Relaxed structures: P-3m1 SrMg2Bi2(0001) on P63/mmc MoTe2(0001)

4 cells of SrMg2Bi2(0001) on 7 of MoTe2(0001), with [2-1-10] along [5-4-10]; the film is strained by −2.2% and −2.2% in the plane and +1.5% along its normal. The learned potential PET-MAD placed the film on the substrate, for up to three pairs of terminations. DFT then relaxed up to 6 Å on each side of the interface, with the rest of the substrate held and the rest of the film rigid, and the same atoms of each slab alone.

The interface (24 Bi, 24 Mg, 28 Mo, 12 Sr and 56 Te atoms), relaxed in r2SCAN+rVV10:
144
Lattice="-1.7729 9.2123 0 -7.0916 -6.1415 0 0 0 64" pbc="T T F"
Te -7.097 -2.047 7.158
Te -3.551 -2.047 7.158
Te -5.324 1.024 7.158
Te -1.778 1.024 7.158
Te -7.097 4.094 7.158
Te -3.551 4.094 7.158
Te -1.778 7.165 7.158
Mo -7.099 -4.094 8.947
Mo -5.326 -1.023 8.947
Mo -1.78 -1.023 8.947
Mo -7.099 2.048 8.947
Mo -3.553 2.048 8.947
Mo -5.326 5.119 8.947
Mo -1.78 5.119 8.947
Te -7.098 -2.047 10.741
Te -3.552 -2.047 10.741
Te -5.325 1.023 10.741
Te -1.779 1.023 10.741
Te -7.098 4.094 10.741
Te -3.552 4.094 10.741
Te -1.779 7.165 10.741
Te -7.092 -4.094 14.219
Te -5.319 -1.024 14.219
Te -1.773 -1.024 14.219
Te -7.092 2.047 14.219
Te -3.546 2.047 14.219
Te -5.319 5.118 14.219
Te -1.773 5.118 14.219
Mo -7.092 -2.047 16.014
Mo -3.546 -2.047 16.014
Mo -5.319 1.024 16.014
Mo -1.773 1.024 16.014
Mo -7.092 4.094 16.014
Mo -3.546 4.094 16.014
Mo -1.773 7.165 16.014
Te -7.092 -4.094 17.809
Te -5.319 -1.024 17.809
Te -1.773 -1.024 17.809
Te -7.092 2.047 17.809
Te -3.546 2.047 17.809
Te -5.319 5.118 17.809
Te -1.773 5.118 17.809
Te -7.092 -2.047 21.338
Te -3.546 -2.047 21.338
Te -5.319 1.024 21.338
Te -1.773 1.024 21.338
Te -7.092 4.094 21.338
Te -3.546 4.094 21.338
Te -1.773 7.165 21.338
Mo -7.092 -4.094 23.134
Mo -5.319 -1.024 23.134
Mo -1.773 -1.024 23.134
Mo -7.092 2.047 23.134
Mo -3.546 2.047 23.134
Mo -5.319 5.118 23.134
Mo -1.773 5.118 23.134
Te -7.092 -2.047 24.929
Te -3.546 -2.047 24.929
Te -5.319 1.024 24.929
Te -1.773 1.024 24.929
Te -7.092 4.094 24.929
Te -3.546 4.094 24.929
Te -1.773 7.165 24.929
Te -7.065 -4.097 28.421
Te -5.306 -1.015 28.379
Te -1.753 -0.998 28.425
Te -7.093 2.05 28.424
Te -3.524 2.057 28.408
Te -5.305 5.119 28.406
Te -1.766 5.131 28.41
Mo -7.07 -2.037 30.185
Mo -3.542 -2.035 30.183
Mo -5.303 1.02 30.186
Mo -1.759 1.054 30.224
Mo -7.058 4.095 30.222
Mo -3.534 4.099 30.203
Mo -1.775 7.16 30.227
Te -7.043 -4.067 32.005
Te -5.306 -1.017 31.959
Te -1.79 -0.996 32.002
Te -7.074 2.022 32.003
Te -3.553 2.058 32.008
Te -5.29 5.147 32.002
Te -1.753 5.104 32.007
Mg -6.16 -3.519 35.007
Mg -2.519 -0.472 34.998
Mg -6.984 1.158 35.002
Mg -3.434 4.186 35.035
Bi -5.218 -0.942 35.781
Bi -1.708 2.106 35.838
Bi -6.101 3.698 35.828
Bi -2.525 6.722 35.857
Sr -3.439 -2.971 37.935
Sr -7.864 -1.465 37.936
Sr -4.348 1.617 37.937
Sr -8.76 3.157 37.934
Bi -6.103 -3.497 40.002
Bi -2.557 -0.427 40.002
Bi -6.989 1.109 40.002
Bi -3.443 4.179 40.002
Mg -5.217 -0.938 40.993
Mg -1.671 2.133 40.993
Mg -6.103 3.668 40.993
Mg -2.557 6.739 40.993
Mg -6.1 -3.497 42.968
Mg -2.555 -0.426 42.968
Mg -6.987 1.109 42.968
Mg -3.441 4.18 42.968
Bi -5.214 -0.938 43.959
Bi -1.669 2.133 43.959
Bi -6.101 3.668 43.959
Bi -2.555 6.739 43.959
Sr -7.875 -1.45 46.008
Sr -4.329 1.621 46.008
Sr -8.761 3.156 46.008
Sr -5.215 6.227 46.008
Bi -6.103 -3.497 48.057
Bi -2.557 -0.427 48.057
Bi -6.989 1.109 48.057
Bi -3.443 4.179 48.057
Mg -5.217 -0.938 49.048
Mg -1.671 2.133 49.048
Mg -6.103 3.668 49.048
Mg -2.557 6.739 49.048
Mg -6.1 -3.497 51.023
Mg -2.555 -0.426 51.023
Mg -6.987 1.109 51.023
Mg -3.441 4.18 51.023
Bi -5.214 -0.938 52.015
Bi -1.669 2.133 52.015
Bi -6.101 3.668 52.015
Bi -2.555 6.739 52.015
Sr -7.87 -1.45 54.078
Sr -4.324 1.621 54.078
Sr -8.757 3.156 54.078
Sr -5.211 6.227 54.078
Bi -6.101 -3.499 56.238
Bi -2.555 -0.429 56.238
Bi -6.987 1.107 56.238
Bi -3.442 4.178 56.238
Mg -5.217 -0.938 56.892
Mg -1.671 2.133 56.892
Mg -6.103 3.669 56.892
Mg -2.558 6.739 56.892

The strained slab of P-3m1 SrMg2Bi2(0001) alone (24 Bi, 24 Mg and 12 Sr atoms), relaxed in r2SCAN+rVV10:
60
Lattice="-1.7729 9.2123 0 -7.0916 -6.1415 0 0 0 35.84" pbc="T T F"
Mg -6.1 -3.492 7.036
Mg -2.554 -0.421 7.036
Mg -6.987 1.115 7.036
Mg -3.441 4.185 7.036
Bi -5.211 -0.934 7.69
Bi -1.666 2.137 7.69
Bi -6.098 3.672 7.69
Bi -2.552 6.743 7.69
Sr -7.868 -1.449 9.851
Sr -4.322 1.622 9.851
Sr -8.755 3.158 9.851
Sr -5.209 6.229 9.851
Bi -6.094 -3.494 11.914
Bi -2.548 -0.423 11.914
Bi -6.98 1.112 11.914
Bi -3.434 4.183 11.914
Mg -5.208 -0.934 12.905
Mg -1.662 2.136 12.905
Mg -6.094 3.672 12.905
Mg -2.548 6.742 12.905
Mg -6.092 -3.493 14.88
Mg -2.546 -0.422 14.88
Mg -6.978 1.113 14.88
Mg -3.432 4.184 14.88
Bi -5.206 -0.934 15.871
Bi -1.66 2.136 15.871
Bi -6.092 3.672 15.871
Bi -2.546 6.742 15.871
Sr -7.866 -1.446 17.92
Sr -4.32 1.624 17.92
Sr -8.752 3.16 17.92
Sr -5.206 6.23 17.92
Bi -6.094 -3.494 19.969
Bi -2.548 -0.423 19.969
Bi -6.98 1.112 19.969
Bi -3.434 4.183 19.969
Mg -5.208 -0.934 20.96
Mg -1.662 2.136 20.96
Mg -6.094 3.672 20.96
Mg -2.548 6.742 20.96
Mg -6.092 -3.493 22.935
Mg -2.546 -0.422 22.935
Mg -6.978 1.113 22.935
Mg -3.432 4.184 22.935
Bi -5.206 -0.934 23.927
Bi -1.66 2.136 23.927
Bi -6.092 3.672 23.927
Bi -2.546 6.742 23.927
Sr -7.861 -1.446 25.99
Sr -4.316 1.624 25.99
Sr -8.748 3.16 25.99
Sr -5.202 6.23 25.99
Bi -6.092 -3.496 28.15
Bi -2.546 -0.425 28.15
Bi -6.979 1.11 28.15
Bi -3.433 4.181 28.15
Mg -5.208 -0.934 28.804
Mg -1.662 2.137 28.804
Mg -6.095 3.672 28.804
Mg -2.549 6.743 28.804
